Relaxed point defects in Ti8CN2 (C2/m)

Each is one defect in a periodic cell, named by the atoms that it adds and removes. Nearby atoms may have rearranged, and its site needn't be the most stable one. Unless it was free, the lattice is the bulk crystal's, which may come from another functional.

Si in place of one Ti atom (C6N12SiTi47), relaxed in r2SCAN:
66
Lattice="9.4513 0 0.0107 -4.6072 -3.5154 -9.0365 0.1185 7.0308 -9.0312" pbc="T T T"
C -4.463 3.512 -18.015
Ti -0.819 3.511 -16.896
N 1.243 3.515 -16.931
Ti 3.251 3.512 -16.894
Ti 3.924 2.039 -14.658
Si -2.87 3.515 -14.717
N -0.798 3.516 -14.693
Ti 1.241 3.516 -14.656
Ti -0.885 1.489 -14.631
C 0.16 0.026 -13.554
C 4.943 3.515 -13.596
Ti 1.161 1.476 -12.451
Ti 5.958 2.045 -12.529
Ti 5.956 4.987 -12.532
N -3.521 -0.009 -12.418
Ti -1.512 -0.033 -12.353
Ti 3.875 -0.002 -12.425
Ti -0.871 3.519 -12.439
N 1.221 3.516 -12.419
Ti 3.247 3.519 -12.381
Ti 1.161 5.557 -12.438
Ti 1.809 -0.021 -10.214
N 3.821 -0.003 -10.163
Ti 5.885 -0.003 -10.152
N -0.91 3.523 -10.162
Ti 1.162 3.518 -10.164
Ti 6.531 3.534 -10.236
Ti 3.883 -2.047 -10.095
Ti -0.882 -1.474 -10.109
Ti -0.879 1.473 -10.129
Ti 3.851 2.046 -10.131
Ti 3.847 4.983 -10.125
Ti -0.845 5.564 -10.113
C 0.116 0.001 -9.033
C 4.845 3.517 -9.044
Ti 5.828 2.046 -7.952
Ti 1.092 -1.472 -7.937
Ti -1.572 0.021 -7.85
Ti 3.808 0.005 -7.894
N 5.869 -0.006 -7.89
Ti 1.102 1.471 -7.947
Ti -0.917 3.513 -7.901
N 1.144 3.522 -7.897
Ti 3.156 3.501 -7.855
Ti 5.819 4.987 -7.942
Ti 5.859 -2.053 -7.84
Ti 1.132 5.569 -7.842
Ti 1.73 -0.008 -5.695
Ti 6.456 3.521 -5.7
Ti 3.808 -2.041 -5.629
Ti -1.002 -1.488 -5.594
N 3.74 0.008 -5.641
Ti 5.82 0.068 -5.631
Ti -0.941 1.46 -5.603
Ti 3.784 2.055 -5.604
Ti 1.093 3.448 -5.638
N 8.467 3.507 -5.636
C 0.042 -0.025 -4.514
Ti 3.754 -0.003 -3.394
N 5.812 0.009 -3.373
Ti 1.035 1.455 -3.414
Ti 5.756 2.058 -3.425
Ti 7.823 0.032 -3.299
Ti 1.697 -0.002 -1.144
N 3.703 -0.005 -1.133
Ti 5.759 0 -1.126

Si in place of one C atom (C5N12SiTi48, net moment 1 μB), relaxed in r2SCAN:
66
Lattice="9.4513 0 0.0107 -4.6072 -3.5154 -9.0365 0.1185 7.0308 -9.0312" pbc="T T T"
Ti 2.933 2.732 -16.966
N 1.134 3.471 -16.953
Ti -0.863 3.409 -16.95
Ti -2.874 3.572 -14.82
Ti 3.948 2.037 -14.67
N -0.875 3.509 -14.67
Ti 1.175 3.46 -14.66
Ti -0.879 1.456 -14.619
C 4.907 3.545 -13.596
Ti 1.164 1.457 -12.456
Ti 5.911 2.054 -12.504
Ti 5.893 4.987 -12.487
N -3.498 -0.006 -12.422
Ti -1.492 -0.033 -12.374
Ti 3.877 -0.005 -12.423
Ti -0.875 3.513 -12.434
N 1.205 3.504 -12.439
Ti 3.214 3.469 -12.414
Ti 1.195 5.555 -12.419
Ti 1.842 -0.033 -10.235
N 3.866 -0.035 -10.168
Ti 5.932 0.028 -10.195
Ti -0.821 1.48 -10.165
Ti 3.832 2.009 -10.169
N -0.9 3.52 -10.209
Ti 1.183 3.48 -10.2
Ti 6.528 3.599 -10.203
Ti 3.768 4.978 -10.176
Ti -0.818 5.528 -10.18
Ti 3.81 -2.037 -10.136
Ti -0.869 -1.464 -10.095
C 4.765 3.483 -9.119
C 0.188 -0.016 -9.041
Ti -2.882 -1.678 -7.962
Ti 1.19 1.45 -7.98
Ti 5.786 2.114 -7.96
Ti 1.16 5.486 -8.013
Si 4.574 -2.822 -7.855
Ti 1.146 -1.534 -7.949
Ti 3.906 -0.065 -7.916
N 5.964 0.169 -7.895
Ti -0.901 3.456 -7.941
N 1.131 3.485 -7.913
Ti 3.124 3.472 -7.867
Ti 5.528 4.907 -7.884
Ti -1.425 0.323 -7.822
Ti 1.758 0.037 -5.702
N 3.788 0.001 -5.667
Ti 6.494 3.561 -5.718
Ti 3.719 -2.037 -5.601
Ti -0.924 -1.47 -5.633
Ti 5.875 0.026 -5.613
Ti 3.831 2.05 -5.632
Ti 1.123 3.487 -5.634
N 8.514 3.527 -5.637
Ti -0.893 1.494 -5.535
C 0.082 -0.028 -4.5
C 4.804 3.517 -4.523
Ti 3.734 0.01 -3.401
N 5.81 -0.003 -3.38
Ti 1.041 1.454 -3.365
Ti 5.8 2.043 -3.438
Ti 7.831 -0.029 -3.307
Ti 5.7 -0.071 -1.175
N 3.664 -0.006 -1.172
Ti 1.672 0.101 -1.122

Si in place of one N atom (C6N11SiTi48, net moment 1.4 μB), relaxed in r2SCAN:
66
Lattice="9.4513 0 0.0107 -4.6072 -3.5154 -9.0365 0.1185 7.0308 -9.0312" pbc="T T T"
Ti -0.758 3.516 -17.096
N 1.303 3.516 -16.955
Ti 3.322 3.52 -16.854
Ti -3.308 3.538 -15.034
Ti -0.835 1.211 -14.712
Ti 1.368 3.515 -14.666
Ti 3.837 2.041 -14.584
Si -1.04 3.512 -14.565
C 4.876 3.514 -13.495
Ti 1.149 1.477 -12.464
Ti 6.003 2.052 -12.534
Ti 5.997 4.978 -12.526
Ti 1.143 5.548 -12.473
N -3.515 0.015 -12.415
Ti -1.501 -0.04 -12.355
Ti 3.88 0.013 -12.403
N 1.234 3.511 -12.329
Ti 3.234 3.519 -12.3
Ti -0.811 3.52 -12.151
Ti 1.812 0.017 -10.206
N 3.82 0.006 -10.165
Ti 5.889 0.035 -10.168
Ti 6.515 3.518 -10.21
Ti 3.86 -2.035 -10.111
Ti -0.88 -1.47 -10.13
Ti -0.874 1.457 -10.114
Ti 3.87 2.044 -10.119
N -0.911 3.516 -10.069
Ti 1.18 3.492 -10.111
Ti 3.852 4.979 -10.102
Ti -0.867 5.575 -10.091
C -4.565 -3.51 -9.031
C 0.121 -0.022 -9.043
C 4.846 3.529 -9.036
Ti -3.56 -1.972 -8.054
Ti 1.17 5.499 -8.021
Ti 1.097 -1.478 -7.92
Ti 3.797 0.009 -7.907
N 5.854 0.049 -7.909
Ti -1.588 0.119 -7.889
Ti 1.073 1.431 -7.916
Ti 5.803 2.074 -7.917
Ti 3.145 3.376 -7.872
Ti -0.925 3.51 -7.899
N 1.137 3.466 -7.888
Ti 5.816 4.996 -7.905
Ti -0.953 -1.216 -5.685
Ti 1.758 0.049 -5.688
Ti 6.48 3.469 -5.681
Ti 3.714 -2.038 -5.55
N 3.767 -0.016 -5.637
Ti 5.839 0.013 -5.641
Ti -0.944 1.51 -5.594
Ti 3.79 2.002 -5.584
Ti 1.109 3.493 -5.644
N 8.488 3.532 -5.629
C 0.086 0.059 -4.487
C 4.814 3.456 -4.476
Ti 3.776 -0.016 -3.374
N 5.828 -0.012 -3.372
Ti 1.061 1.487 -3.4
Ti 5.8 2.034 -3.387
Ti 7.841 0.036 -3.303
Ti 1.702 -0.017 -1.222
N 3.719 -0.005 -1.187
Ti 5.793 -0.016 -1.129
